Relaxed surfaces of Zr6C6TaBi2In3 (P2/m)

Miller indices refer to the conventional cell with roughly a = 5.7 Å, b = 3.3 Å, c = 33.4 Å, beta = 90.0°. A slab's termination, or an adsorbate's site, needn't be the most stable one. Unless it was free, the lattice is the bulk crystal's, which may come from another functional.

A (001) slab (4 Bi, 12 C, 6 In, 2 Ta and 12 Zr atoms), relaxed in r2SCAN+rVV10 with the first 26 atoms held:
36
Lattice="3.3161 0 0 0 5.7418 0 0 0 44.896" pbc="T T F"
Zr 1.658 0.969 12.656
Zr 0 3.833 12.667
C 0 0.057 14.002
C 1.658 2.834 14.03
Ta 0 1.919 15.276
Zr 1.658 4.791 15.288
C 1.658 0.997 16.581
C 0 3.789 16.604
Zr 0 0 17.956
Zr 1.658 2.871 17.956
C 0 1.953 19.308
C 1.658 4.745 19.331
Zr 1.658 0.951 20.625
Ta 0 3.823 20.636
C 1.658 2.908 21.882
C 0 5.685 21.91
Zr 0 1.908 23.245
Zr 1.658 4.773 23.256
C 1.658 0.95 24.68
C 0 3.816 24.689
Zr 1.658 2.86 25.874
Zr 0 5.735 25.873
Bi 0 1.907 28.412
Bi 1.658 4.776 28.412
In 0 2.009 31.904
In 1.658 4.879 31.904
Bi 1.658 0.966 7.499
Bi 0 3.835 7.5
Zr 0 0.007 10.037
Zr 1.658 2.882 10.037
C 0 1.926 11.222
C 1.658 4.791 11.232
In 0 0.157 34.618
In 1.658 3.027 34.618
In 1.658 1.149 37.311
In 0 4.02 37.311

A (11-3) slab (16 Bi, 48 C, 24 In, 8 Ta and 48 Zr atoms), relaxed in r2SCAN+rVV10 with the first 86 atoms held:
144
Lattice="6.6306 0 0 2.0516 34.5388 0 0 0 30.9204" pbc="T T F"
C 3.28 2.304 11.851
C 6.663 2.293 11.894
C 3.676 31.474 12.284
C 7.073 31.459 12.336
Ta 1.652 3.816 12.458
Zr 4.966 3.804 12.461
In 1.853 18.372 12.684
In 5.169 18.372 12.684
Ta 2.055 32.929 12.91
Zr 5.371 32.94 12.908
C 3.265 5.285 13.032
C 6.661 5.27 13.085
Bi 2.059 24.923 13.053
Bi 5.372 24.922 13.052
Zr 3.718 27.621 13.329
Zr 7.03 27.621 13.327
C 7.057 34.44 13.518
C 3.674 34.452 13.474
Zr 1.646 6.837 13.635
Zr 4.966 6.828 13.641
In 1.969 21.534 13.897
In 5.284 21.533 13.897
C 5.372 29.021 13.947
C 2.061 29.012 13.952
Zr 3.314 1.471 14.072
Zr 6.629 1.471 14.072
C 3.307 8.459 14.198
C 6.618 8.468 14.193
In 3.395 15.946 14.248
In 6.71 15.945 14.248
Zr 7.034 30.643 14.51
Zr 3.713 30.652 14.504
C 1.622 3.039 14.626
C 5.005 3.028 14.67
Zr 1.649 9.858 14.817
Zr 4.961 9.859 14.815
Bi 3.307 12.557 15.093
Bi 6.62 12.557 15.092
C 2.018 32.21 15.059
C 5.415 32.195 15.112
Zr 3.308 4.539 15.237
Ta 6.624 4.551 15.234
In 3.51 19.108 15.46
In 6.826 19.108 15.46
Zr 3.713 33.676 15.684
Ta 7.027 33.664 15.686
C 1.606 6.021 15.808
Bi 3.714 25.658 15.828
Bi 7.031 25.658 15.828
C 5.003 6.006 15.861
Zr 2.06 28.356 16.105
Zr 5.371 28.357 16.103
C 3.347 0.637 16.294
C 6.595 0.649 16.25
Zr 3.308 7.563 16.416
Zr 6.618 7.573 16.411
In 3.626 22.269 16.673
In 6.941 22.27 16.673
C 7.033 29.747 16.727
C 3.714 29.756 16.723
Zr 1.655 2.206 16.848
Zr 4.971 2.206 16.848
C 1.649 9.195 16.974
C 4.959 9.203 16.969
In 1.736 16.682 17.024
In 5.051 16.681 17.024
Zr 2.054 31.387 17.28
Zr 5.375 31.378 17.286
C 3.346 3.763 17.446
C 6.594 3.775 17.402
Zr 3.302 10.594 17.591
Zr 6.621 10.594 17.593
C 6.99 32.945 17.835
Bi 1.648 13.293 17.869
Bi 4.962 13.292 17.868
C 3.756 32.93 17.888
Zr 1.65 5.275 18.013
Ta 4.966 5.286 18.01
In 1.852 19.843 18.236
In 5.167 19.843 18.236
Zr 2.054 34.411 18.46
Ta 5.368 34.399 18.462
C 3.344 6.741 18.637
C 6.578 6.756 18.584
C 4.936 1.384 19.026
C 1.689 1.372 19.07
Bi 2.06 25.44 5.169
Bi 5.37 25.44 5.168
In 2.058 23.114 7.081
In 5.368 23.118 7.082
Zr 3.715 26.474 7.613
Zr 7.031 26.48 7.604
C 2.054 27.734 8.347
C 5.377 27.735 8.35
Zr 3.715 29.301 9.081
Zr 7.03 29.293 9.086
C 2.105 30.818 9.572
C 5.323 30.812 9.577
Bi 3.717 24.236 9.737
Bi 7.032 24.24 9.727
Zr 7.032 32.252 10.24
Ta 3.708 32.195 10.36
Zr 2.058 26.902 10.484
Zr 5.374 26.903 10.483
C 5.316 33.744 10.716
C 2.096 33.721 10.794
C 3.717 28.299 11.144
C 7.029 28.314 11.14
In 3.634 20.997 11.215
In 6.951 21.01 11.21
Zr 1.654 0.725 11.368
Zr 4.975 0.711 11.412
Zr 2.049 29.885 11.78
Zr 5.384 29.896 11.782
Zr 1.637 8.321 19.138
Zr 4.972 8.333 19.141
Zr 6.625 2.966 19.509
Zr 3.316 2.952 19.552
In 3.351 16.748 19.658
In 6.665 16.743 19.656
C 3.305 9.915 19.777
C 6.623 9.901 19.781
C 4.924 4.497 20.128
C 1.705 4.473 20.205
Zr 1.648 11.316 20.423
Zr 4.965 11.317 20.42
Ta 3.314 6.022 20.562
Zr 6.62 5.966 20.681
In 1.691 18.944 21.142
In 5.011 18.945 21.144
Bi 3.308 13.959 21.192
Bi 6.622 13.957 21.201
C 1.698 7.409 21.345
C 4.917 7.404 21.35
Zr 3.307 8.922 21.839
Zr 6.622 8.929 21.835
C 1.646 10.495 22.572
C 4.969 10.494 22.575
Zr 3.308 11.757 23.304
Zr 6.623 11.751 23.313
In 1.65 15.182 23.79
In 4.961 15.199 23.801
Bi 1.653 12.866 25.719
Bi 4.963 12.87 25.716

A (103) slab (8 Bi, 24 C, 12 In, 4 Ta and 24 Zr atoms), relaxed in r2SCAN+rVV10 with the first 27 atoms held:
72
Lattice="3.3161 0 0 0 37.3614 0 0 0 25.8681" pbc="T T F"
Zr 1.658 30.25 11.132
In 0 11.563 11.291
C 0 31.876 11.436
In 0 14.815 11.65
Zr 1.658 33.496 11.65
C 0 35.116 11.863
In 0 18.067 12.008
Zr 1.658 36.742 12.168
C 0 0.982 12.491
Zr 0 25.129 12.631
Zr 1.658 2.594 12.702
C 0 4.304 12.915
Bi 0 8.488 12.949
Bi 1.658 22.43 12.913
C 1.658 26.625 12.95
Zr 1.658 5.793 13.237
Zr 0 28.337 13.163
C 1.658 30.005 13.445
Ta 0 31.528 13.703
In 1.658 12.851 13.857
C 1.658 33.109 13.942
In 1.658 16.104 14.215
Zr 0 34.784 14.215
C 1.658 36.46 14.489
In 1.658 19.357 14.573
Ta 0 0.679 14.727
C 1.658 2.203 14.985
Bi 1.658 20.219 6.956
Zr 0 22.805 7.409
C 1.658 24.225 7.731
Zr 0 25.931 8.13
C 1.658 27.544 8.312
Ta 0 29.019 8.781
C 1.658 30.57 8.818
In 1.658 10.059 9.044
In 1.658 13.792 9.165
Zr 0 32.233 9.176
In 1.658 17.017 9.4
C 1.658 33.939 9.363
Ta 0 35.416 9.802
C 1.658 36.966 9.844
Bi 0 21.101 10.003
Zr 1.658 23.877 10.024
Bi 1.658 6.975 10.149
Zr 0 1.227 10.197
C 1.658 2.925 10.328
C 0 25.384 10.344
Zr 0 4.386 10.623
Zr 1.658 27.024 10.653
C 0 28.68 10.816
Zr 0 3.873 15.215
Zr 1.658 26.506 15.218
C 1.658 5.568 15.503
C 0 27.952 15.521
Zr 1.658 29.648 15.647
Bi 0 23.904 15.703
Zr 0 7.08 15.799
Bi 1.658 9.865 15.759
C 0 31.208 15.903
Zr 1.658 32.84 16.16
In 0 13.864 16.485
C 0 34.421 16.493
In 0 17.08 16.716
Zr 1.658 36.065 16.674
In 0 20.814 16.842
C 0 0.304 16.946
Zr 1.658 1.913 17.184
C 0 3.539 17.57
Zr 1.658 5.098 17.723
C 0 6.837 18.084
Zr 1.658 8.255 18.383
Bi 0 10.852 18.806

A (11-2) slab (16 Bi, 48 C, 24 In, 8 Ta and 48 Zr atoms), relaxed in r2SCAN+rVV10 with the first 50 atoms held:
144
Lattice="6.6306 0 0 -2.9205 33.9173 0 0 0 26.3027" pbc="T T F"
In 1.738 14.918 10.989
In 5.053 14.919 10.989
Zr -1.254 26.629 11.029
Zr 2.058 26.63 11.027
Zr 0.399 31.965 11.045
Ta 3.713 31.954 11.046
Bi 1.648 11.471 11.553
Bi 4.965 11.472 11.554
C 3.265 4.898 11.732
C -1.298 33.425 11.733
C 0.031 4.879 11.783
C 0.4 27.974 11.759
C 3.72 27.965 11.763
C 2.085 33.41 11.776
Zr -1.259 29.554 12.448
Zr -0.002 1.011 12.456
Zr 3.314 1.011 12.456
Zr 1.646 6.396 12.46
Zr 4.966 6.386 12.465
In -1.462 17.97 12.456
In 1.853 17.97 12.456
Zr 2.061 29.544 12.453
C 1.622 2.53 13.137
C -0.013 7.975 13.149
C 3.676 31.061 13.129
C 5.005 2.514 13.18
C 3.307 7.966 13.153
C 0.442 31.041 13.18
Bi -1.258 24.468 13.358
Bi 2.059 24.468 13.359
In 0.079 15.423 13.816
In 3.395 15.424 13.816
Ta -0.006 3.986 13.867
Zr 3.308 3.975 13.868
Zr 1.649 9.31 13.885
Zr 4.961 9.311 13.883
In -1.346 21.021 13.923
In 1.969 21.022 13.923
Zr 0.399 27.135 13.854
Zr 3.718 27.135 13.856
Zr -1.26 32.471 13.871
Ta 2.055 32.459 13.873
Bi -0.01 11.977 14.38
Bi 3.307 11.977 14.381
C 3.347 -0.002 14.602
C 6.595 0.014 14.56
C 1.606 5.404 14.559
C 5.003 5.385 14.61
C -1.258 28.479 14.586
C 2.061 28.47 14.59
Bi -1.309 23.74 7.137
Bi 2.021 23.727 7.159
C 1.807 1.872 7.724
C 0.001 7.131 7.668
C 3.881 30.342 7.684
Zr 4.999 8.237 8.157
Zr 1.623 8.255 8.169
Zr 0.393 26.142 8.201
Zr 3.703 26.129 8.214
Zr 0.107 3.015 8.325
Bi 3.306 10.848 8.264
Zr 2.164 31.511 8.297
Bi -0.02 10.802 8.448
In 3.369 14.089 8.427
In 0.06 14.193 8.42
In -1.092 20.475 8.509
In 2.222 20.453 8.502
Ta -1.379 31.547 8.497
Ta 3.177 3.055 8.556
C 4.902 4.36 8.878
C -1.252 27.376 8.929
C 2.029 27.405 8.912
C 0.382 32.844 8.856
C 3.72 32.867 9.025
C 1.678 4.362 9.081
Zr 3.724 29.045 9.495
Zr 1.67 0.546 9.553
Zr -0.008 5.911 9.578
Zr 4.976 0.441 9.747
Zr 3.304 5.879 9.704
In 0.292 17.657 9.689
In 3.612 17.652 9.7
Zr 0.395 28.972 9.689
C 0.018 2.01 10.317
C 1.651 7.494 10.273
C 4.964 7.47 10.289
Bi 0.449 23.935 10.307
C -1.303 30.546 10.315
C 2.094 30.509 10.294
C 3.283 2.018 10.359
Bi 3.762 23.934 10.383
Zr -0.011 8.817 11.043
Zr 3.314 8.828 11
Zr 4.992 3.467 11.084
Ta 1.619 3.494 11.167
In 0.427 20.626 11.272
In 3.736 20.627 11.275
In 0.046 18.399 15.069
In 3.366 18.41 15.077
Zr 4.954 1.515 15.199
Zr 3.336 6.889 15.219
Zr 0.405 30.041 15.22
Zr 3.717 30.066 15.238
Zr 1.677 1.535 15.25
Zr -0.037 6.897 15.274
C -0.032 3.035 15.948
C 3.328 2.995 16.026
C 1.643 8.513 16.007
C 4.976 8.489 16.018
C -1.234 31.538 16.019
C 2.027 31.551 15.958
Bi 0.385 25.04 16.431
In 4.993 15.432 16.5
In 1.678 15.472 16.498
Bi 3.701 25.057 16.495
Zr 1.636 4.527 16.582
In 0.314 21.46 16.592
In 3.634 21.529 16.59
Zr 3.707 33.036 16.586
Zr -0.008 9.846 16.72
Zr -1.27 27.689 16.704
Zr 2.07 27.685 16.713
Ta 4.961 4.393 16.777
Ta 0.376 32.932 16.754
Zr 3.318 9.818 16.883
C 4.959 0.55 17.33
C 1.669 0.55 17.374
C -0.019 5.938 17.372
C 3.324 5.938 17.352
C 3.713 29.016 17.426
C 0.403 29.054 17.376
Bi 1.637 12.424 17.487
Bi 5.002 12.419 17.514
In 4.872 18.238 17.786
In 1.548 18.293 17.782
Zr -0.107 1.951 17.918
Zr 3.41 1.934 17.996
Zr 1.731 7.33 17.988
Zr 4.894 7.319 18.027
Zr -1.159 30.535 18.004
Zr 1.969 30.551 17.959
C 4.978 3.296 18.507
C 0.402 31.861 18.516
C 3.308 8.65 18.595

A (102) slab (8 Bi, 24 C, 12 In, 4 Ta and 24 Zr atoms), relaxed in r2SCAN+rVV10 with the first 40 atoms held:
72
Lattice="3.3161 0 0 0 35.1609 0 0 0 29.3572" pbc="T T F"
Zr 1.658 0.435 11.575
C 1.658 28.744 11.855
C 0 1.972 12.129
Ta 0 30.214 12.333
In 0 12.615 12.485
Zr 1.658 3.536 12.573
C 1.658 31.742 12.799
C 0 5.197 13.032
Bi 0 22.229 12.952
Zr 1.658 24.938 13.061
In 0 15.78 13.314
Zr 0 33.36 13.314
Zr 1.658 6.622 13.568
C 0 26.363 13.597
Bi 0 9.331 13.677
C 1.658 34.978 13.83
In 0 18.945 14.144
Zr 1.658 28.024 14.056
Ta 0 1.346 14.296
C 0 29.588 14.5
C 1.658 2.816 14.774
Zr 1.658 31.125 15.054
In 1.658 13.514 15.212
Zr 0 4.424 15.296
C 0 32.689 15.593
Bi 1.658 23.129 15.676
C 1.658 6.087 15.756
Zr 0 25.84 15.791
In 1.658 16.68 16.041
Zr 1.658 34.261 16.041
Zr 0 7.52 16.291
C 1.658 27.274 16.325
Bi 1.658 10.231 16.405
C 0 0.672 16.488
Zr 0 28.936 16.785
In 1.658 19.846 16.869
Zr 1.658 2.236 17.027
C 1.658 30.545 17.307
C 0 3.772 17.581
Ta 0 32.014 17.785
Bi 0 20.808 6.725
Zr 1.658 23.302 7.557
C 0 24.641 8.096
Zr 1.658 26.297 8.723
In 0 17.724 8.896
C 0 27.814 9.101
Zr 1.658 29.356 9.723
Bi 1.658 21.312 9.886
C 0 30.912 10.197
Zr 0 24.045 10.324
In 1.658 15.25 10.626
Zr 1.658 32.451 10.691
C 1.658 25.493 10.842
C 0 34.059 11.085
Zr 0 27.126 11.384
In 1.658 18.281 11.622
In 0 14.331 17.752
Zr 1.658 5.361 17.976
C 1.658 33.439 18.323
C 0 6.933 18.534
In 0 17.372 18.682
Zr 0 35.146 18.684
Zr 1.658 8.363 19.091
C 1.658 1.568 19.266
Ta 0 3.105 19.533
Bi 0 11.02 19.583
C 1.658 4.48 20.218
In 1.658 13.968 20.527
Zr 0 6.04 20.639
C 1.658 7.652 21.304
Zr 0 8.976 21.893
Bi 1.658 11.386 22.907

A (11-2) slab (16 Bi, 48 C, 24 In, 8 Ta and 48 Zr atoms), relaxed in r2SCAN+rVV10 with the first 50 atoms held:
144
Lattice="6.6306 0 0 -2.9205 33.9173 0 0 0 26.3109" pbc="T T F"
In 0.079 15.423 10.993
In 3.395 15.424 10.993
Zr 0.399 27.135 11.031
Zr 3.718 27.135 11.034
Zr -1.26 32.471 11.049
Ta 2.055 32.459 11.05
Bi -0.01 11.977 11.557
Bi 3.307 11.977 11.558
C 6.595 0.014 11.737
C 1.606 5.404 11.736
C 3.347 -0.002 11.78
C 5.003 5.385 11.788
C -1.258 28.479 11.763
C 2.061 28.47 11.768
Zr 1.655 1.517 12.46
Zr 4.971 1.517 12.46
Zr -0.013 6.901 12.464
Zr 3.308 6.892 12.469
In 0.195 18.476 12.46
In 3.51 18.476 12.46
Zr 0.403 30.05 12.457
Zr 3.713 30.059 12.452
C -0.037 3.035 13.141
C 2.018 31.566 13.133
C 3.346 3.02 13.184
C 1.649 8.472 13.158
C 4.959 8.481 13.153
C -1.216 31.547 13.185
Bi 0.4 24.974 13.364
Bi 3.714 24.974 13.363
In 1.736 15.93 13.82
In 5.051 15.929 13.82
Zr 1.65 4.48 13.872
Ta 4.966 4.492 13.871
Zr -0.009 9.816 13.89
Zr 3.302 9.816 13.887
In 0.311 21.528 13.927
In 3.626 21.527 13.928
Zr -1.259 27.641 13.858
Zr 2.06 27.641 13.86
Ta 0.396 32.965 13.877
Zr 3.713 32.976 13.875
Bi 1.648 12.483 14.385
Bi 4.962 12.483 14.384
C 1.689 0.504 14.606
C 4.936 0.519 14.564
C -0.052 5.91 14.563
C 3.344 5.89 14.614
C 0.403 28.976 14.594
C 3.714 28.985 14.59
Bi 0.355 24.242 7.143
Bi 3.655 24.24 7.156
C 0.168 2.376 7.73
C 1.645 7.684 7.671
C 2.222 30.849 7.688
Zr 0.012 8.78 8.181
Zr 3.289 8.759 8.162
Zr 2.042 26.632 8.222
Zr -1.267 26.654 8.2
Zr 5.079 3.512 8.348
Bi 4.984 11.38 8.291
Zr 0.505 32.018 8.301
In 5.03 14.628 8.425
In 1.715 14.716 8.424
Bi 1.679 11.323 8.466
In 0.542 21.002 8.51
In 3.864 20.965 8.504
Ta 3.592 32.053 8.502
Ta 1.523 3.565 8.552
C 3.304 4.866 8.881
C 0.369 27.911 8.917
C 3.718 27.882 8.932
C -1.276 33.348 8.861
C 2.062 33.374 9.029
C 0.007 4.867 9.084
Zr 2.065 29.551 9.498
Zr 0.016 1.053 9.558
Zr 1.649 6.441 9.582
Zr 4.966 6.361 9.704
In -1.373 18.16 9.704
In 1.948 18.168 9.688
Zr -1.264 29.479 9.695
Zr 3.319 0.947 9.753
C 4.99 2.499 10.327
C -0.012 8.002 10.281
C 3.314 7.977 10.294
Bi -1.206 24.443 10.302
C 0.435 31.015 10.298
C 3.668 31.052 10.319
C 1.627 2.531 10.36
Bi 2.105 24.439 10.393
Zr 4.96 9.33 11.006
Zr 3.314 3.972 11.091
Zr 1.653 9.326 11.051
Ta -0.01 4.003 11.171
In -1.244 21.133 11.282
In 2.082 21.133 11.271
In -1.613 18.908 15.081
In 1.723 18.909 15.073
Zr 3.298 2.022 15.203
Zr 4.934 7.403 15.229
Zr -1.253 30.546 15.224
Zr 2.059 30.572 15.242
Zr 0.022 2.042 15.253
Zr 1.676 7.394 15.273
C 1.67 3.507 16.028
C 4.942 3.538 15.955
C 0.007 9.019 16.011
C 3.294 8.994 16.022
C 3.739 32.046 16.023
C 0.37 32.057 15.961
Bi -1.278 25.546 16.436
In 3.342 15.903 16.5
In 0.027 16 16.501
Bi 2.038 25.564 16.499
Zr -0.018 5.031 16.587
In -1.349 21.971 16.601
In 1.977 22.009 16.589
Zr 2.051 33.542 16.592
Zr 1.656 10.348 16.729
Zr 0.412 28.192 16.717
Zr 3.703 28.195 16.708
Ta 3.288 4.9 16.785
Ta -1.28 33.438 16.754
Zr 4.96 10.326 16.886
C 3.304 1.057 17.333
C 0.013 1.056 17.379
C 1.661 6.443 17.374
C 4.945 6.448 17.358
C 2.055 29.522 17.43
C -1.254 29.561 17.38
Bi 0.057 12.934 17.474
Bi 3.318 12.917 17.546
In 3.218 18.695 17.793
In -0.077 18.833 17.78
Zr 4.873 2.461 17.919
Zr 1.76 2.435 18.003
Zr -0.09 7.836 17.995
Zr 3.378 7.828 18.033
Zr 3.814 31.043 18.008
Zr 0.313 31.058 17.962
C 3.318 3.803 18.514
C -1.254 32.369 18.519
C 4.966 9.159 18.599

A (11-1) slab (16 Bi, 48 C, 24 In, 8 Ta and 48 Zr atoms), relaxed in r2SCAN+rVV10 with the first 54 atoms held:
144
Lattice="6.6306 0 0 -1.2621 33.5311 0 0 0 26.4371" pbc="T T F"
Zr 0.405 25.913 11.097
Zr 3.716 25.913 11.095
C 0.033 1.702 11.207
C 3.28 1.721 11.166
C 1.646 7.146 11.637
C 4.965 7.137 11.64
Zr 2.057 31.228 11.562
Ta 5.372 31.217 11.563
In 0.197 17.164 11.789
In 3.512 17.164 11.789
C 2.058 27.191 11.938
C 5.378 27.182 11.941
Ta 1.652 3.111 12.015
Zr 4.966 3.099 12.016
C 0.361 32.625 12.371
C 3.744 32.607 12.412
Zr -0.011 8.415 12.481
Zr 3.308 8.414 12.483
C 3.265 4.465 12.825
Zr 0.399 28.707 12.757
Zr 3.72 28.697 12.761
C 0.031 4.442 12.874
In 1.738 14.512 12.929
In 5.053 14.513 12.929
Zr -0.002 0.531 13.219
Zr 3.314 0.531 13.219
Bi 1.648 11.03 13.2
Bi 4.965 11.03 13.201
Bi 0.4 23.563 13.236
Bi 3.717 23.563 13.237
In 0.312 20.081 13.508
In 3.628 20.082 13.508
C 2.101 30.128 13.612
C 5.335 30.151 13.563
Zr 1.646 5.896 13.676
Zr 4.966 5.886 13.68
C 1.622 1.987 14.025
Zr 2.058 26.179 13.954
Zr 5.377 26.178 13.956
C 5.005 1.968 14.066
Zr 0.399 31.494 14.421
Ta 3.713 31.482 14.422
C -0.013 7.412 14.496
C 3.307 7.403 14.499
In 1.853 17.429 14.648
In 5.169 17.429 14.648
C 3.72 27.447 14.8
C 0.4 27.456 14.797
Ta -0.006 3.377 14.875
Zr 3.308 3.365 14.875
C 5.333 32.891 15.23
Zr 1.649 8.68 15.342
Zr 4.961 8.68 15.34
C 2.085 32.872 15.272
Bi 0.257 23.309 6.985
Bi 3.585 23.306 6.981
Zr 0.018 0.297 7.714
Zr 4.936 5.336 8.131
In 0.35 20.074 8.126
In 3.665 20.075 8.127
C 1.93 29.757 8.14
C 5.458 29.757 8.133
Zr 1.694 5.318 8.162
Zr 2.036 25.648 8.214
Zr 5.352 25.67 8.201
C 1.604 1.518 8.435
C 5.023 1.501 8.445
Zr 3.679 30.92 8.71
C 0.004 6.709 8.762
C 3.315 6.736 8.755
Ta 0.415 30.872 8.864
In 1.973 17.232 9.028
In 5.288 17.238 9.027
C 0.385 26.771 9.06
C 3.691 26.779 9.066
Ta 3.314 2.654 9.246
Zr 0.002 2.827 9.339
C 5.376 32.457 9.448
Zr 1.652 8.084 9.568
Zr 4.982 8.084 9.573
C 2.027 32.307 9.619
Zr 2.064 28.426 9.821
Zr 5.364 28.446 9.806
C 1.698 4.191 10.034
C 4.921 4.218 9.969
Bi 0.063 10.668 10.004
Bi 3.384 10.671 10.029
In 0.058 14.235 10.241
In 3.374 14.231 10.243
Bi 2.183 23.288 10.187
Bi 5.498 23.294 10.176
Zr 1.682 0.193 10.354
Zr 4.948 0.194 10.372
C 0.349 29.854 10.706
C 3.763 29.853 10.7
Zr -0.004 5.632 10.877
Zr 3.307 5.628 10.869
In 1.975 19.93 10.884
In 5.293 19.928 10.886
In 0.079 14.667 15.554
In 3.394 14.667 15.553
Zr 2.058 28.951 15.566
Zr 5.367 28.989 15.563
C 1.617 4.75 15.734
C 5.005 4.75 15.728
Zr 1.624 0.864 16.062
Zr 5.008 0.867 16.081
Bi -0.14 11.314 16.217
In 1.993 20.364 16.193
In 5.307 20.352 16.195
Bi 3.167 11.298 16.3
Bi 2.001 23.917 16.42
Bi 5.315 23.914 16.412
C 3.705 30.399 16.414
C 0.415 30.371 16.477
Zr 3.298 6.147 16.604
Zr 0 6.177 16.636
C -0.021 2.313 16.738
Zr 0.389 26.497 16.854
Zr 3.711 26.497 16.858
C 3.323 2.107 17.044
Ta 2.064 31.825 17.052
Zr 5.373 31.904 17.277
C 1.665 7.815 17.371
C 4.986 7.827 17.377
In 0.073 17.363 17.411
In 3.389 17.366 17.41
Ta 5.001 3.732 17.565
Zr 1.614 3.678 17.715
C 2.053 27.857 17.673
C 5.363 27.861 17.667
C 3.531 33.038 17.986
C 0.591 33.058 17.974
Zr 3.327 8.911 18.247
Zr 0.013 8.964 18.211
C -0.123 4.823 18.32
C 3.402 4.838 18.265
In 1.71 14.525 18.314
In 5.023 14.525 18.31
Zr 0.394 29.232 18.305
Zr 3.714 29.247 18.275
Zr 3.337 0.757 18.759
Bi 5.108 11.292 19.448
Bi 1.802 11.288 19.46
